Relaxed structures: P-6m2 InSe(0001) on I-42d MgGeP2(100)

9 cells of InSe(0001) on 2 of MgGeP2(100), with [11-20] along [010]; the film is strained by +1.2% and −4.9% in the plane and +1.3% along its normal. The learned potential PET-MAD placed the film on the substrate, for up to three pairs of terminations. DFT then relaxed up to 6 Å on each side of the interface, with the rest of the substrate held and the rest of the film rigid, and the same atoms of each slab alone.

The interface (28 Ge, 72 In, 28 Mg, 56 P and 72 Se atoms), relaxed in r2SCAN+rVV10:
256
Lattice="-11.4915 0 0 -5.7458 -10.5878 0 0 0 67.2" pbc="T T F"
P -13.337 -4.896 7.145
P -7.592 -4.896 7.145
P -9.253 -6.333 7.326
P -3.507 -6.333 7.326
Ge -13.905 -8.052 8.583
Ge -8.159 -8.052 8.583
Ge -11.457 -5.531 8.638
Ge -5.711 -5.531 8.638
Mg -8.316 -3.123 8.774
Mg -2.57 -3.123 8.774
Mg -11.972 -9.848 8.995
Mg -6.227 -9.848 8.995
P -15.509 -9.211 9.938
P -9.763 -9.211 9.938
P -10.331 -3.916 9.945
P -4.585 -3.916 9.945
P -12.738 -6.743 10.136
P -6.992 -6.743 10.136
P -7.185 -1.305 10.155
P -1.44 -1.305 10.155
Mg -8.643 -5.298 11.445
Mg -2.897 -5.298 11.445
Ge -11.488 -2.632 11.481
Ge -5.742 -2.632 11.481
Ge -8.653 -0.002 11.458
Ge -2.907 -0.002 11.458
Mg -11.322 -8.072 11.609
Mg -5.577 -8.072 11.609
P -10.055 -1.323 12.747
P -4.309 -1.323 12.747
P -13.101 -9.264 12.921
P -7.356 -9.264 12.921
P -12.755 -3.97 12.921
P -7.009 -3.97 12.921
P -10.055 -6.617 13.094
P -4.309 -6.617 13.094
Ge -14.364 -7.941 14.357
Ge -8.619 -7.941 14.357
Ge -11.492 -5.294 14.357
Ge -5.746 -5.294 14.357
Mg -8.619 -2.647 14.357
Mg -2.873 -2.647 14.357
Mg -5.746 0 14.357
Mg 0 0 14.357
P -12.928 -6.617 15.62
P -7.182 -6.617 15.62
P -15.627 -9.264 15.793
P -9.882 -9.264 15.793
P -10.228 -3.97 15.793
P -4.483 -3.97 15.793
P -7.182 -1.323 15.967
P -1.436 -1.323 15.967
Mg -11.492 -7.941 17.23
Mg -5.746 -7.941 17.23
Mg -8.619 -5.294 17.23
Mg -2.873 -5.294 17.23
Ge -11.492 -2.647 17.23
Ge -5.746 -2.647 17.23
Ge -8.619 0 17.23
Ge -2.873 0 17.23
P -10.055 -1.323 18.493
P -4.309 -1.323 18.493
P -13.101 -9.264 18.666
P -7.356 -9.264 18.666
P -12.755 -3.97 18.666
P -7.009 -3.97 18.666
P -10.055 -6.617 18.84
P -4.309 -6.617 18.84
Ge -14.364 -7.941 20.103
Ge -8.619 -7.941 20.103
Ge -11.492 -5.294 20.103
Ge -5.746 -5.294 20.103
Mg -8.619 -2.647 20.103
Mg -2.873 -2.647 20.103
Mg -5.746 0 20.103
Mg 0 0 20.103
P -12.928 -6.617 21.366
P -7.182 -6.617 21.366
P -15.627 -9.264 21.539
P -9.882 -9.264 21.539
P -10.228 -3.97 21.539
P -4.483 -3.97 21.539
P -7.199 -1.302 21.638
P -1.414 -1.351 21.738
Mg -11.725 -8.193 22.851
Mg -8.592 -5.251 22.941
Mg -14.296 -5.246 22.939
Ge -5.607 -2.417 22.859
Ge -8.533 -10.565 23.006
Mg -5.661 -7.802 23.002
Ge -8.629 -0.068 22.964
Ge -11.543 -2.692 23.061
P -10.056 -6.873 24.017
P -6.884 -3.76 24.268
P -10.053 -1.351 24.327
P -4.326 -1.142 24.348
P -13.288 -9.325 24.459
P -7.27 -9.201 24.475
P -12.756 -4.01 24.576
P -4.298 -6.344 24.718
Mg -3.645 -3.405 25.413
Ge -11.405 -5.746 25.478
Mg -16.669 -9.953 25.677
Ge -9.054 -8.215 25.659
Ge -6.266 -5.571 25.704
Mg -8.702 -2.909 25.816
Ge -14.65 -8.071 25.959
Mg -11.346 -9.466 26.052
P -6.124 -3.341 26.355
P -12.601 -7.213 26.853
P -8.137 -6.406 26.921
P -9.716 -4.907 26.928
Se -5.95 -0.157 29.331
Se -5.936 -7.282 29.417
Se -11.721 -3.718 29.409
Se -4.02 -3.716 29.368
Se -9.783 -0.198 29.39
Se -2.096 -0.176 29.367
Se -9.835 -7.289 29.47
Se -7.843 -3.715 29.487
Se -13.714 -7.27 29.613
In -7.875 -8.478 30.724
In -9.801 -4.955 30.702
In -5.91 -4.975 30.72
In -11.699 -1.43 30.718
In -7.844 -1.395 30.718
In -4.026 -1.4 30.668
In -15.612 -8.533 30.828
In -11.734 -8.502 30.77
In -13.62 -4.91 30.765
In -11.687 -8.495 33.53
In -7.853 -8.487 33.507
In -9.78 -4.957 33.497
In -5.933 -4.96 33.511
In -13.603 -4.947 33.527
In -11.686 -1.423 33.509
In -7.855 -1.414 33.513
In -4.028 -1.423 33.492
In -15.535 -8.504 33.553
Se -13.605 -7.255 34.82
Se -9.775 -7.255 34.82
Se -5.944 -7.255 34.82
Se -11.69 -3.726 34.82
Se -7.859 -3.726 34.82
Se -4.029 -3.726 34.82
Se -9.775 -0.197 34.82
Se -5.944 -0.197 34.82
Se -2.114 -0.197 34.82
Se -15.518 -8.463 37.979
Se -11.687 -8.463 37.979
Se -7.857 -8.463 37.979
Se -13.603 -4.934 37.979
Se -9.772 -4.934 37.979
Se -5.942 -4.934 37.979
Se -11.687 -1.405 37.979
Se -7.857 -1.405 37.979
Se -4.026 -1.405 37.979
In -13.603 -9.692 39.286
In -9.773 -9.692 39.286
In -5.942 -9.692 39.286
In -11.688 -6.163 39.286
In -7.857 -6.163 39.286
In -4.027 -6.163 39.286
In -9.773 -2.633 39.286
In -5.942 -2.633 39.286
In -2.112 -2.633 39.286
In -13.604 -9.685 42.071
In -9.773 -9.685 42.071
In -5.942 -9.685 42.071
In -11.688 -6.155 42.071
In -7.858 -6.155 42.071
In -4.027 -6.155 42.071
In -9.773 -2.626 42.071
In -5.942 -2.626 42.071
In -2.112 -2.626 42.071
Se -15.519 -8.459 43.377
Se -11.689 -8.459 43.377
Se -7.858 -8.459 43.377
Se -13.604 -4.93 43.377
Se -9.773 -4.93 43.377
Se -5.943 -4.93 43.377
Se -11.689 -1.4 43.377
Se -7.858 -1.4 43.377
Se -4.028 -1.4 43.377
Se -13.603 -7.259 46.537
Se -9.773 -7.259 46.537
Se -5.942 -7.259 46.537
Se -11.688 -3.73 46.537
Se -7.858 -3.73 46.537
Se -4.027 -3.73 46.537
Se -9.773 -0.201 46.537
Se -5.942 -0.201 46.537
Se -2.112 -0.201 46.537
In -15.519 -8.49 47.842
In -11.688 -8.49 47.842
In -7.858 -8.49 47.842
In -13.604 -4.961 47.842
In -9.773 -4.961 47.842
In -5.943 -4.961 47.842
In -11.688 -1.432 47.842
In -7.858 -1.432 47.842
In -4.027 -1.432 47.842
In -15.52 -8.484 50.627
In -11.689 -8.484 50.627
In -7.859 -8.484 50.627
In -13.604 -4.955 50.627
In -9.774 -4.955 50.627
In -5.944 -4.955 50.627
In -11.689 -1.425 50.627
In -7.859 -1.425 50.627
In -4.028 -1.425 50.627
Se -13.605 -7.255 51.932
Se -9.775 -7.255 51.932
Se -5.944 -7.255 51.932
Se -11.69 -3.726 51.932
Se -7.859 -3.726 51.932
Se -4.029 -3.726 51.932
Se -9.775 -0.197 51.932
Se -5.944 -0.197 51.932
Se -2.114 -0.197 51.932
Se -15.518 -8.463 55.092
Se -11.687 -8.463 55.092
Se -7.857 -8.463 55.092
Se -13.603 -4.934 55.092
Se -9.772 -4.934 55.092
Se -5.942 -4.934 55.092
Se -11.687 -1.405 55.092
Se -7.857 -1.405 55.092
Se -4.026 -1.405 55.092
In -13.603 -9.692 56.399
In -9.773 -9.692 56.399
In -5.942 -9.692 56.399
In -11.688 -6.163 56.399
In -7.857 -6.163 56.399
In -4.027 -6.163 56.399
In -9.773 -2.633 56.399
In -5.942 -2.633 56.399
In -2.112 -2.633 56.399
In -13.593 -9.681 59.185
In -9.763 -9.681 59.185
In -5.932 -9.681 59.185
In -11.678 -6.152 59.185
In -7.848 -6.152 59.185
In -4.017 -6.152 59.185
In -9.763 -2.622 59.185
In -5.932 -2.622 59.185
In -2.102 -2.622 59.185
Se -15.509 -8.451 60.491
Se -11.678 -8.451 60.491
Se -7.848 -8.451 60.491
Se -13.594 -4.922 60.491
Se -9.763 -4.922 60.491
Se -5.933 -4.922 60.491
Se -11.678 -1.392 60.491
Se -7.848 -1.392 60.491
Se -4.017 -1.392 60.491

The strained slab of P-6m2 InSe(0001) alone (72 In and 72 Se atoms), relaxed in r2SCAN+rVV10:
144
Lattice="-11.4915 0 0 -5.7458 -10.5878 0 0 0 44.8" pbc="T T F"
Se -16.051 -9.346 6.864
Se -12.22 -9.346 6.864
Se -8.39 -9.345 6.863
Se -14.136 -5.816 6.864
Se -10.305 -5.816 6.864
Se -6.474 -5.816 6.863
Se -12.221 -2.287 6.864
Se -8.391 -2.286 6.864
Se -4.561 -2.288 6.864
In -14.136 -10.573 8.172
In -10.306 -10.574 8.172
In -6.476 -10.574 8.172
In -12.221 -7.045 8.172
In -8.391 -7.044 8.172
In -4.561 -7.044 8.171
In -10.307 -3.515 8.173
In -6.477 -3.515 8.172
In -2.646 -3.516 8.172
In -14.14 -10.587 10.961
In -10.31 -10.587 10.961
In -6.479 -10.587 10.961
In -12.225 -7.057 10.961
In -8.395 -7.057 10.962
In -4.564 -7.057 10.962
In -10.31 -3.528 10.961
In -6.479 -3.528 10.961
In -2.649 -3.529 10.961
Se -16.056 -9.355 12.266
Se -12.225 -9.355 12.266
Se -8.395 -9.355 12.266
Se -14.141 -5.826 12.266
Se -10.31 -5.826 12.266
Se -6.48 -5.826 12.266
Se -12.225 -2.296 12.266
Se -8.395 -2.296 12.266
Se -4.564 -2.296 12.266
Se -14.138 -10.563 15.426
Se -10.308 -10.563 15.426
Se -6.477 -10.563 15.426
Se -12.223 -7.034 15.426
Se -8.392 -7.034 15.426
Se -4.562 -7.034 15.426
Se -10.308 -3.505 15.426
Se -6.477 -3.505 15.426
Se -2.647 -3.505 15.426
In -14.139 -8.262 16.732
In -10.308 -8.262 16.732
In -6.478 -8.262 16.732
In -12.223 -4.733 16.732
In -8.393 -4.733 16.732
In -4.562 -4.733 16.732
In -10.308 -1.204 16.732
In -6.478 -1.204 16.732
In -2.647 -1.204 16.732
In -14.139 -8.255 19.518
In -10.309 -8.255 19.518
In -6.478 -8.255 19.518
In -12.224 -4.726 19.518
In -8.393 -4.726 19.518
In -4.563 -4.726 19.518
In -10.309 -1.196 19.518
In -6.478 -1.196 19.518
In -2.648 -1.196 19.518
Se -14.139 -10.558 20.823
Se -10.309 -10.558 20.823
Se -6.478 -10.558 20.823
Se -12.224 -7.029 20.823
Se -8.394 -7.029 20.823
Se -4.563 -7.029 20.823
Se -10.309 -3.5 20.823
Se -6.478 -3.5 20.823
Se -2.648 -3.5 20.823
Se -16.054 -9.359 23.983
Se -12.224 -9.359 23.983
Se -8.393 -9.359 23.983
Se -14.139 -5.83 23.983
Se -10.308 -5.83 23.983
Se -6.478 -5.83 23.983
Se -12.224 -2.3 23.983
Se -8.393 -2.3 23.983
Se -4.563 -2.3 23.983
In -12.224 -7.061 25.288
In -8.393 -7.061 25.288
In -4.563 -7.061 25.288
In -10.309 -3.531 25.288
In -6.478 -3.531 25.288
In -2.648 -3.531 25.288
In -8.393 -0.002 25.288
In -4.563 -0.002 25.288
In -0.733 -0.002 25.288
In -14.14 -10.583 28.074
In -10.31 -10.583 28.074
In -6.479 -10.583 28.074
In -12.225 -7.054 28.074
In -8.394 -7.054 28.074
In -4.564 -7.054 28.074
In -10.31 -3.525 28.074
In -6.479 -3.525 28.074
In -2.649 -3.525 28.074
Se -16.056 -9.355 29.379
Se -12.225 -9.355 29.379
Se -8.395 -9.355 29.379
Se -14.141 -5.826 29.379
Se -10.31 -5.826 29.379
Se -6.48 -5.826 29.379
Se -12.225 -2.296 29.379
Se -8.395 -2.296 29.379
Se -4.564 -2.296 29.379
Se -14.138 -10.563 32.538
Se -10.308 -10.563 32.538
Se -6.477 -10.563 32.538
Se -12.223 -7.034 32.538
Se -8.392 -7.034 32.538
Se -4.562 -7.034 32.538
Se -10.308 -3.505 32.538
Se -6.477 -3.505 32.538
Se -2.647 -3.505 32.538
In -14.139 -8.262 33.845
In -10.308 -8.262 33.845
In -6.478 -8.262 33.845
In -12.223 -4.733 33.845
In -8.393 -4.733 33.845
In -4.562 -4.733 33.845
In -10.308 -1.204 33.845
In -6.478 -1.204 33.845
In -2.647 -1.204 33.845
In -14.129 -8.251 36.632
In -10.298 -8.251 36.632
In -6.468 -8.251 36.632
In -12.213 -4.722 36.632
In -8.383 -4.722 36.632
In -4.553 -4.722 36.632
In -10.298 -1.193 36.632
In -6.468 -1.193 36.632
In -2.637 -1.193 36.632
Se -14.129 -10.55 37.937
Se -10.299 -10.55 37.937
Se -6.468 -10.55 37.937
Se -12.214 -7.021 37.937
Se -8.383 -7.021 37.937
Se -4.553 -7.021 37.937
Se -10.299 -3.492 37.937
Se -6.468 -3.492 37.937
Se -2.638 -3.492 37.937

The interface (28 Ge, 72 In, 28 Mg, 56 P and 72 Se atoms), relaxed in r2SCAN+rVV10:
256
Lattice="-11.4915 0 0 -5.7458 -10.5878 0 0 0 67.2" pbc="T T F"
P -10.723 -2.099 6.764
P -4.978 -2.099 6.764
P -12.237 -3.601 6.968
P -6.492 -3.601 6.968
Mg -8.725 -2.791 8.181
Mg -2.979 -2.791 8.181
Ge -14.831 -7.404 8.454
Ge -9.086 -7.404 8.454
Mg -11.207 -0.435 8.525
Mg -5.461 -0.435 8.525
Ge -11.731 -4.994 8.646
Ge -5.985 -4.994 8.646
P -12.904 -6.749 9.572
P -7.158 -6.749 9.572
P -15.543 -9.264 9.719
P -9.797 -9.264 9.719
P -10.124 -4.034 9.968
P -4.378 -4.034 9.968
P -7.271 -1.401 9.968
P -1.525 -1.401 9.968
Mg -11.453 -8.009 11.251
Mg -5.707 -8.009 11.251
Mg -14.268 -5.404 11.325
Mg -8.523 -5.404 11.325
Ge -11.478 -2.651 11.277
Ge -5.732 -2.651 11.277
Ge -8.606 -0.002 11.273
Ge -2.861 -0.002 11.273
P -10.055 -1.323 12.546
P -4.309 -1.323 12.546
P -13.101 -9.264 12.719
P -7.356 -9.264 12.719
P -12.755 -3.97 12.719
P -7.009 -3.97 12.719
P -10.055 -6.617 12.893
P -4.309 -6.617 12.893
Ge -14.364 -7.941 14.156
Ge -8.619 -7.941 14.156
Ge -11.492 -5.294 14.156
Ge -5.746 -5.294 14.156
Mg -8.619 -2.647 14.156
Mg -2.873 -2.647 14.156
Mg -5.746 0 14.156
Mg 0 0 14.156
P -12.928 -6.617 15.419
P -7.182 -6.617 15.419
P -15.627 -9.264 15.592
P -9.882 -9.264 15.592
P -10.228 -3.97 15.592
P -4.483 -3.97 15.592
P -7.182 -1.323 15.765
P -1.436 -1.323 15.765
Mg -11.492 -7.941 17.029
Mg -5.746 -7.941 17.029
Mg -8.619 -5.294 17.029
Mg -2.873 -5.294 17.029
Ge -11.492 -2.647 17.029
Ge -5.746 -2.647 17.029
Ge -8.619 0 17.029
Ge -2.873 0 17.029
P -10.055 -1.323 18.292
P -4.309 -1.323 18.292
P -13.101 -9.264 18.465
P -7.356 -9.264 18.465
P -12.755 -3.97 18.465
P -7.009 -3.97 18.465
P -10.055 -6.617 18.638
P -4.309 -6.617 18.638
Ge -14.364 -7.941 19.902
Ge -8.619 -7.941 19.902
Ge -11.492 -5.294 19.902
Ge -5.746 -5.294 19.902
Mg -8.619 -2.647 19.902
Mg -2.873 -2.647 19.902
Mg -5.746 0 19.902
Mg 0 0 19.902
P -12.928 -6.617 21.165
P -7.182 -6.617 21.165
P -15.627 -9.264 21.338
P -9.882 -9.264 21.338
P -10.228 -3.97 21.338
P -4.483 -3.97 21.338
P -7.226 -1.26 21.498
P -1.476 -1.265 21.507
Mg -8.717 -5.343 22.707
Mg -2.964 -5.345 22.709
Ge -11.48 -2.593 22.686
Ge -5.73 -2.578 22.672
Ge -14.364 -10.542 22.857
Ge -8.611 -10.53 22.855
Mg -11.412 -7.925 22.861
Mg -5.666 -7.926 22.862
P -7.044 -3.955 24.035
P -12.784 -3.966 24.085
P -10.005 -1.478 24.104
P -4.26 -1.453 24.089
P -13.101 -9.214 24.311
P -7.349 -9.21 24.323
P -9.981 -6.493 24.508
P -4.232 -6.5 24.504
Mg -6.3 -0.628 25.335
Mg -0.553 -0.636 25.338
Mg -3.853 -3.735 25.413
Ge -12.031 -5.831 25.482
Ge -6.275 -5.79 25.458
Mg -9.648 -3.764 25.518
Ge -14.047 -7.601 25.923
Ge -8.286 -7.567 25.921
P -13.047 -2.902 26.03
P -7.315 -2.899 25.982
P -5.751 -4.085 27.003
P -11.567 -4.178 27.1
Se -12.216 -9.371 29.348
Se -14.151 -5.8 29.329
Se -16.047 -9.362 29.353
Se -8.388 -9.379 29.361
Se -10.251 -5.886 29.408
Se -8.39 -2.314 29.357
Se -12.211 -2.218 29.448
Se -4.559 -2.244 29.407
Se -6.506 -5.909 29.454
In -12.242 -7.05 30.647
In -10.295 -10.557 30.718
In -6.474 -10.523 30.737
In -4.527 -7.071 30.692
In -10.301 -3.556 30.668
In -6.468 -3.553 30.658
In -2.644 -3.519 30.676
In -8.39 -0.014 30.668
In -8.39 -7.141 30.76
In -14.138 -10.586 33.468
In -10.306 -10.58 33.487
In -6.476 -10.576 33.495
In -12.225 -7.057 33.456
In -8.396 -7.069 33.503
In -4.556 -7.061 33.474
In -10.305 -3.53 33.465
In -6.476 -3.528 33.458
In -2.647 -3.529 33.47
Se -16.053 -9.356 34.779
Se -12.222 -9.356 34.779
Se -8.392 -9.356 34.779
Se -14.137 -5.827 34.779
Se -10.307 -5.827 34.779
Se -6.476 -5.827 34.779
Se -12.222 -2.297 34.779
Se -8.392 -2.297 34.779
Se -4.561 -2.297 34.779
Se -14.135 -10.564 37.938
Se -10.304 -10.564 37.938
Se -6.474 -10.564 37.938
Se -12.22 -7.035 37.938
Se -8.389 -7.035 37.938
Se -4.559 -7.035 37.938
Se -10.304 -3.506 37.938
Se -6.474 -3.506 37.938
Se -2.643 -3.506 37.938
In -14.135 -8.263 39.245
In -10.305 -8.263 39.245
In -6.474 -8.263 39.245
In -12.22 -4.734 39.245
In -8.39 -4.734 39.245
In -4.559 -4.734 39.245
In -10.305 -1.205 39.245
In -6.474 -1.205 39.245
In -2.644 -1.205 39.245
In -14.136 -8.256 42.03
In -10.305 -8.256 42.03
In -6.475 -8.256 42.03
In -12.22 -4.727 42.03
In -8.39 -4.727 42.03
In -4.559 -4.727 42.03
In -10.305 -1.197 42.03
In -6.475 -1.197 42.03
In -2.644 -1.197 42.03
Se -14.136 -10.559 43.336
Se -10.306 -10.559 43.336
Se -6.475 -10.559 43.336
Se -12.221 -7.03 43.336
Se -8.39 -7.03 43.336
Se -4.56 -7.03 43.336
Se -10.306 -3.501 43.336
Se -6.475 -3.501 43.336
Se -2.645 -3.501 43.336
Se -16.051 -9.36 46.496
Se -12.22 -9.36 46.496
Se -8.39 -9.36 46.496
Se -14.136 -5.831 46.496
Se -10.305 -5.831 46.496
Se -6.475 -5.831 46.496
Se -12.22 -2.301 46.496
Se -8.39 -2.301 46.496
Se -4.559 -2.301 46.496
In -12.221 -7.062 47.801
In -8.39 -7.062 47.801
In -4.56 -7.062 47.801
In -10.305 -3.532 47.801
In -6.475 -3.532 47.801
In -2.644 -3.532 47.801
In -8.39 -0.003 47.801
In -4.56 -0.003 47.801
In -0.729 -0.003 47.801
In -14.137 -10.585 50.586
In -10.306 -10.585 50.586
In -6.476 -10.585 50.586
In -12.222 -7.055 50.586
In -8.391 -7.055 50.586
In -4.561 -7.055 50.586
In -10.306 -3.526 50.586
In -6.476 -3.526 50.586
In -2.645 -3.526 50.586
Se -16.053 -9.356 51.891
Se -12.222 -9.356 51.891
Se -8.392 -9.356 51.891
Se -14.137 -5.827 51.891
Se -10.307 -5.827 51.891
Se -6.476 -5.827 51.891
Se -12.222 -2.297 51.891
Se -8.392 -2.297 51.891
Se -4.561 -2.297 51.891
Se -14.135 -10.564 55.051
Se -10.304 -10.564 55.051
Se -6.474 -10.564 55.051
Se -12.22 -7.035 55.051
Se -8.389 -7.035 55.051
Se -4.559 -7.035 55.051
Se -10.304 -3.506 55.051
Se -6.474 -3.506 55.051
Se -2.643 -3.506 55.051
In -14.135 -8.263 56.358
In -10.305 -8.263 56.358
In -6.474 -8.263 56.358
In -12.22 -4.734 56.358
In -8.39 -4.734 56.358
In -4.559 -4.734 56.358
In -10.305 -1.205 56.358
In -6.474 -1.205 56.358
In -2.644 -1.205 56.358
In -14.126 -8.252 59.144
In -10.295 -8.252 59.144
In -6.465 -8.252 59.144
In -12.21 -4.723 59.144
In -8.38 -4.723 59.144
In -4.549 -4.723 59.144
In -10.295 -1.194 59.144
In -6.464 -1.194 59.144
In -2.634 -1.194 59.144
Se -14.126 -10.551 60.45
Se -10.295 -10.551 60.45
Se -6.465 -10.551 60.45
Se -12.211 -7.022 60.45
Se -8.38 -7.022 60.45
Se -4.55 -7.022 60.45
Se -10.295 -3.493 60.45
Se -6.465 -3.493 60.45
Se -2.634 -3.493 60.45
